Relaxed structures: LiAuH2

Films of LiAuH2 with (11-20) faces were cut to different thicknesses. Each has the bulk's composition, and bare surfaces. Indices refer to the conventional cell of the ordered crystal (R-3m). The in-plane lattice was held at the bulk's, and all atoms relaxed.

LiAuH2 (R-3m), relaxed in r2SCAN:
{"group": "R-3m", "cell": {"a": 3.216, "c": 14.344}, "sites": [["Au", "3b", 0, 0, 0.5], ["H", "6c", 0, 0, 0.3855], ["Li", "3a", 0, 0, 0]]}

LiAuH2 (R-3m), relaxed in r2SCAN+D3(BJ)-ATM:
{"group": "R-3m", "cell": {"a": 3.179, "c": 14.256}, "sites": [["Au", "3b", 0, 0, 0.5], ["H", "6c", 0, 0, 0.3849], ["Li", "3a", 0, 0, 0]]}

The (11-20) surface of LiAuH2 (R-3m), 4.7 Å film, relaxed in HSE06:
12
Lattice="5.1371 -0.0286 0 -2.0017 5.224 0 0 0 16.1368" pbc="T T F"
H 4.059 0.681 6.394
H -0.924 4.514 6.394
Au 2.569 -0.014 6.482
Li -1.001 2.612 6.579
Li 0 0 8.068
H 0.04 1.999 8.068
Au 1.568 2.598 8.068
H 3.095 3.197 8.068
Li -1.001 2.612 9.558
Au 2.569 -0.014 9.654
H 4.059 0.681 9.742
H -0.924 4.514 9.742

The (11-20) surface of LiAuH2 (R-3m), 4.7 Å film, relaxed in PBEsol:
12
Lattice="5.0619 0 0 -1.9441 5.0739 0 0 0 16.1368" pbc="T T F"
H 4.05 0.625 6.427
H -0.932 4.449 6.427
Li -0.972 2.537 6.543
Au 2.531 0 6.561
Li 0 0 8.068
H 0.021 1.958 8.068
Au 1.559 2.537 8.068
H 3.097 3.116 8.068
Au 2.531 0 9.576
Li -0.972 2.537 9.594
H 4.05 0.625 9.71
H -0.932 4.449 9.71

The (11-20) surface of LiAuH2 (R-3m), 4.7 Å film, relaxed in r2SCAN:
12
Lattice="5.1297 -0.0224 0 -1.9925 5.2002 0 0 0 16.1368" pbc="T T F"
H 4.059 0.662 6.412
H -0.922 4.516 6.412
Au 2.565 -0.011 6.516
Li -0.996 2.6 6.556
Li 0 0 8.068
H 0.042 1.999 8.068
Au 1.569 2.589 8.068
H 3.095 3.179 8.068
Au 2.565 -0.011 9.62
Li -0.996 2.6 9.58
H 4.059 0.662 9.725
H -0.922 4.516 9.725

The (11-20) surface of LiAuH2 (R-3m), 4.7 Å film, relaxed in r2SCAN+D3(BJ)-ATM:
12
Lattice="5.0942 -0.0133 0 -1.9698 5.141 0 0 0 16.1368" pbc="T T F"
H 4.045 0.653 6.408
H -0.921 4.474 6.408
Au 2.547 -0.007 6.515
Li -0.985 2.57 6.554
Li 0 0 8.068
H 0.036 1.977 8.068
Au 1.562 2.564 8.068
H 3.088 3.151 8.068
Au 2.547 -0.007 9.622
Li -0.985 2.57 9.583
H 4.045 0.653 9.728
H -0.921 4.474 9.728

The (11-20) surface of LiAuH2 (R-3m), 7.8 Å film, relaxed in HSE06:
20
Lattice="5.1371 -0.0286 0 -2.0017 5.224 0 0 0 19.2737" pbc="T T F"
H 4.053 0.692 6.318
H -0.918 4.504 6.318
Au 2.569 -0.014 6.423
Li -1.001 2.612 6.566
Li 0 0 7.878
H 0.037 1.997 8.037
Au 1.568 2.598 8.039
H 3.098 3.198 8.037
Au 2.569 -0.014 9.637
H 4.116 0.552 9.637
Li -1.001 2.612 9.637
H -0.981 4.643 9.637
H 0.037 1.997 11.236
Au 1.568 2.598 11.234
H 3.098 3.198 11.236
Li 0 0 11.396
Li -1.001 2.612 12.707
Au 2.569 -0.014 12.851
H 4.053 0.692 12.956
H -0.918 4.504 12.956

The (11-20) surface of LiAuH2 (R-3m), 7.8 Å film, relaxed in PBEsol:
20
Lattice="5.0619 0 0 -1.9441 5.0739 0 0 0 19.2737" pbc="T T F"
H 4.042 0.636 6.4
H -0.924 4.438 6.4
Au 2.531 0 6.566
Li -0.972 2.537 6.551
Li 0 0 7.943
H 0.021 1.95 8.061
Au 1.559 2.537 8.078
H 3.097 3.123 8.061
Au 2.531 0 9.637
H 4.084 0.557 9.637
Li -0.972 2.537 9.637
H -0.967 4.517 9.637
H 0.021 1.95 11.213
Au 1.559 2.537 11.195
H 3.097 3.123 11.213
Li 0 0 11.331
Au 2.531 0 12.708
Li -0.972 2.537 12.723
H 4.042 0.636 12.874
H -0.924 4.438 12.874

The (11-20) surface of LiAuH2 (R-3m), 7.8 Å film, relaxed in r2SCAN:
20
Lattice="5.1297 -0.0224 0 -1.9925 5.2002 0 0 0 19.2737" pbc="T T F"
H 4.053 0.672 6.351
H -0.916 4.505 6.351
Au 2.565 -0.011 6.476
Li -0.996 2.6 6.547
Li 0 0 7.897
H 0.04 1.995 8.041
Au 1.569 2.589 8.049
H 3.097 3.183 8.041
Au 2.565 -0.011 9.637
H 4.108 0.555 9.637
Li -0.996 2.6 9.637
H -0.971 4.622 9.637
H 0.04 1.995 11.233
Au 1.569 2.589 11.225
H 3.097 3.183 11.233
Li 0 0 11.377
Li -0.996 2.6 12.727
Au 2.565 -0.011 12.798
H 4.053 0.672 12.923
H -0.916 4.505 12.923

The (11-20) surface of LiAuH2 (R-3m), 7.8 Å film, relaxed in r2SCAN+D3(BJ)-ATM:
20
Lattice="5.0942 -0.0133 0 -1.9698 5.141 0 0 0 19.2737" pbc="T T F"
H 4.039 0.664 6.36
H -0.915 4.463 6.36
Au 2.547 -0.007 6.489
Li -0.985 2.57 6.555
Li 0 0 7.915
H 0.035 1.972 8.052
Au 1.562 2.564 8.06
H 3.089 3.156 8.052
Au 2.547 -0.007 9.637
H 4.09 0.556 9.637
Li -0.985 2.57 9.637
H -0.965 4.571 9.637
H 0.035 1.972 11.222
Au 1.562 2.564 11.214
H 3.089 3.156 11.222
Li 0 0 11.359
Li -0.985 2.57 12.718
Au 2.547 -0.007 12.785
H 4.039 0.664 12.913
H -0.915 4.463 12.913

The (11-20) surface of LiAuH2 (R-3m), 11.0 Å film, relaxed in HSE06:
28
Lattice="5.1371 -0.0286 0 -2.0017 5.224 0 0 0 22.4105" pbc="T T F"
H 4.051 0.695 6.263
H -0.916 4.5 6.263
Au 2.569 -0.014 6.37
Li -1.001 2.612 6.526
Li 0 0 7.803
H 0.037 1.997 7.995
Au 1.568 2.598 8.001
H 3.098 3.198 7.995
Au 2.569 -0.014 9.584
H 4.112 0.56 9.566
Li -1.001 2.612 9.614
H -0.977 4.635 9.566
Li 0 0 11.205
H 0.031 2.006 11.205
Au 1.568 2.598 11.205
H 3.105 3.19 11.205
Au 2.569 -0.014 12.826
H 4.112 0.56 12.844
Li -1.001 2.612 12.797
H -0.977 4.635 12.844
H 0.037 1.997 14.415
Au 1.568 2.598 14.41
H 3.098 3.198 14.415
Li 0 0 14.607
Li -1.001 2.612 15.885
Au 2.569 -0.014 16.04
H 4.051 0.695 16.147
H -0.916 4.5 16.147

The (11-20) surface of LiAuH2 (R-3m), 11.0 Å film, relaxed in PBEsol:
28
Lattice="5.0619 0 0 -1.9441 5.0739 0 0 0 22.4105" pbc="T T F"
H 4.04 0.638 6.391
H -0.923 4.436 6.391
Li -0.972 2.537 6.546
Au 2.531 0 6.562
Li 0 0 7.92
H 0.021 1.951 8.055
Au 1.559 2.537 8.078
H 3.097 3.123 8.055
Au 2.531 0 9.639
H 4.079 0.568 9.611
Li -0.972 2.537 9.636
H -0.962 4.506 9.611
Li 0 0 11.205
H 0.018 1.95 11.205
Au 1.559 2.537 11.205
H 3.1 3.124 11.205
Au 2.531 0 12.771
H 4.079 0.568 12.8
Li -0.972 2.537 12.775
H -0.962 4.506 12.8
Au 1.559 2.537 14.332
H 0.021 1.951 14.355
H 3.097 3.123 14.355
Li 0 0 14.491
Au 2.531 0 15.848
Li -0.972 2.537 15.864
H 4.04 0.638 16.019
H -0.923 4.436 16.019

The (11-20) surface of LiAuH2 (R-3m), 11.0 Å film, relaxed in r2SCAN:
28
Lattice="5.1297 -0.0224 0 -1.9925 5.2002 0 0 0 22.4105" pbc="T T F"
H 4.051 0.676 6.306
H -0.914 4.502 6.306
Au 2.565 -0.011 6.433
Li -0.996 2.6 6.514
Li 0 0 7.835
H 0.04 1.995 8.007
Au 1.569 2.589 8.017
H 3.097 3.183 8.007
Au 2.565 -0.011 9.599
H 4.105 0.563 9.579
Li -0.996 2.6 9.616
H -0.967 4.615 9.579
Li 0 0 11.205
H 0.035 1.999 11.205
Au 1.569 2.589 11.205
H 3.102 3.178 11.205
Au 2.565 -0.011 12.812
H 4.105 0.563 12.831
Li -0.996 2.6 12.795
H -0.967 4.615 12.831
H 0.04 1.995 14.404
Au 1.569 2.589 14.393
H 3.097 3.183 14.404
Li 0 0 14.576
Li -0.996 2.6 15.897
Au 2.565 -0.011 15.977
H 4.051 0.676 16.105
H -0.914 4.502 16.105

The (11-20) surface of LiAuH2 (R-3m), 11.0 Å film, relaxed in r2SCAN+D3(BJ)-ATM:
28
Lattice="5.0942 -0.0133 0 -1.9698 5.141 0 0 0 22.4105" pbc="T T F"
H 4.037 0.667 6.332
H -0.913 4.46 6.332
Au 2.547 -0.007 6.463
Li -0.985 2.57 6.537
Li 0 0 7.87
H 0.035 1.972 8.032
Au 1.562 2.564 8.044
H 3.09 3.155 8.032
Au 2.547 -0.007 9.614
H 4.086 0.565 9.593
Li -0.985 2.57 9.629
H -0.962 4.563 9.593
Li 0 0 11.205
H 0.03 1.975 11.205
Au 1.562 2.564 11.205
H 3.094 3.152 11.205
Au 2.547 -0.007 12.796
H 4.086 0.565 12.817
Li -0.985 2.57 12.782
H -0.962 4.563 12.817
H 0.035 1.972 14.379
Au 1.562 2.564 14.366
H 3.09 3.155 14.379
Li 0 0 14.541
Au 2.547 -0.007 15.948
Li -0.985 2.57 15.874
H 4.037 0.667 16.079
H -0.913 4.46 16.079

The (11-20) surface of LiAuH2 (R-3m), 14.1 Å film, relaxed in HSE06:
36
Lattice="5.1371 -0.0286 0 -2.0017 5.224 0 0 0 25.5474" pbc="T T F"
H 4.051 0.696 6.217
H -0.915 4.499 6.217
Au 2.569 -0.014 6.324
Li -1.001 2.612 6.483
Li 0 0 7.753
H 0.037 1.997 7.952
Au 1.568 2.598 7.958
H 3.098 3.199 7.952
Au 2.569 -0.014 9.536
H 4.111 0.563 9.516
H -0.976 4.632 9.516
Li -1.001 2.612 9.572
Li 0 0 11.135
H 0.03 2.007 11.165
Au 1.568 2.598 11.168
H 3.105 3.188 11.165
Au 2.569 -0.014 12.774
H 4.11 0.567 12.774
Li -1.001 2.612 12.774
H -0.974 4.628 12.774
Li 0 0 14.413
H 0.03 2.007 14.383
Au 1.568 2.598 14.379
H 3.105 3.188 14.383
Au 2.569 -0.014 16.011
H 4.111 0.563 16.032
Li -1.001 2.612 15.975
H -0.976 4.632 16.032
H 0.037 1.997 17.595
Au 1.568 2.598 17.589
H 3.098 3.199 17.595
Li 0 0 17.795
Li -1.001 2.612 19.064
Au 2.569 -0.014 19.223
H 4.051 0.696 19.33
H -0.915 4.499 19.33

The (11-20) surface of LiAuH2 (R-3m), 14.1 Å film, relaxed in PBEsol:
36
Lattice="5.0619 0 0 -1.9441 5.0739 0 0 0 25.5474" pbc="T T F"
H 4.04 0.639 6.385
H -0.922 4.435 6.385
Li -0.972 2.537 6.545
Au 2.531 0 6.555
Li 0 0 7.911
H 0.021 1.95 8.054
Au 1.559 2.537 8.08
H 3.097 3.124 8.054
Au 2.531 0 9.636
H 4.078 0.571 9.604
Li -0.972 2.537 9.632
H -0.96 4.502 9.604
Li 0 0 11.183
H 0.018 1.95 11.2
Au 1.559 2.537 11.205
H 3.1 3.123 11.2
Au 2.531 0 12.774
H 4.075 0.579 12.774
Li -0.972 2.537 12.774
H -0.957 4.495 12.774
H 0.018 1.95 14.347
Au 1.559 2.537 14.342
H 3.1 3.123 14.347
Li 0 0 14.365
Au 2.531 0 15.911
H 4.078 0.571 15.943
Li -0.972 2.537 15.915
H -0.96 4.502 15.943
H 0.021 1.95 17.493
Au 1.559 2.537 17.468
H 3.097 3.124 17.493
Li 0 0 17.636
Au 2.531 0 18.992
Li -0.972 2.537 19.003
H 4.04 0.639 19.162
H -0.922 4.435 19.162

The (11-20) surface of LiAuH2 (R-3m), 14.1 Å film, relaxed in r2SCAN:
36
Lattice="5.1297 -0.0224 0 -1.9925 5.2002 0 0 0 25.5474" pbc="T T F"
H 4.051 0.676 6.264
H -0.913 4.501 6.264
Au 2.565 -0.011 6.392
Li -0.996 2.6 6.476
Li 0 0 7.79
H 0.04 1.995 7.969
Au 1.569 2.589 7.98
H 3.097 3.183 7.969
H 4.104 0.565 9.535
H -0.966 4.613 9.535
Au 2.565 -0.011 9.557
Li -0.996 2.6 9.58
Li 0 0 11.144
H 0.034 2.001 11.17
Au 1.569 2.589 11.173
H 3.103 3.177 11.17
Au 2.565 -0.011 12.774
H 4.102 0.57 12.774
Li -0.996 2.6 12.774
H -0.965 4.608 12.774
Li 0 0 14.403
H 0.034 2.001 14.377
Au 1.569 2.589 14.374
H 3.103 3.177 14.377
Au 2.565 -0.011 15.99
H 4.104 0.565 16.012
Li -0.996 2.6 15.968
H -0.966 4.613 16.012
H 0.04 1.995 17.579
Au 1.569 2.589 17.567
H 3.097 3.183 17.579
Li 0 0 17.757
Li -0.996 2.6 19.072
Au 2.565 -0.011 19.155
H 4.051 0.676 19.283
H -0.913 4.501 19.283

The (11-20) surface of LiAuH2 (R-3m), 14.1 Å film, relaxed in r2SCAN+D3(BJ)-ATM:
36
Lattice="5.0942 -0.0133 0 -1.9698 5.141 0 0 0 25.5474" pbc="T T F"
H 4.037 0.668 6.307
H -0.913 4.459 6.307
Au 2.547 -0.007 6.439
Li -0.985 2.57 6.515
Li 0 0 7.842
H 0.035 1.972 8.011
Au 1.562 2.564 8.024
H 3.09 3.155 8.011
Au 2.547 -0.007 9.591
H 4.085 0.567 9.566
Li -0.985 2.57 9.608
H -0.961 4.56 9.566
Li 0 0 11.162
H 0.029 1.977 11.185
Au 1.562 2.564 11.189
H 3.095 3.151 11.185
Au 2.547 -0.007 12.774
H 4.083 0.573 12.774
Li -0.985 2.57 12.774
H -0.959 4.555 12.774
Li 0 0 14.386
H 0.029 1.977 14.362
Au 1.562 2.564 14.358
H 3.095 3.151 14.362
Li -0.985 2.57 15.939
Au 2.547 -0.007 15.957
H 4.085 0.567 15.981
H -0.961 4.56 15.981
H 0.035 1.972 17.537
Au 1.562 2.564 17.523
H 3.09 3.155 17.537
Li 0 0 17.705
Li -0.985 2.57 19.032
Au 2.547 -0.007 19.109
H 4.037 0.668 19.24
H -0.913 4.459 19.24
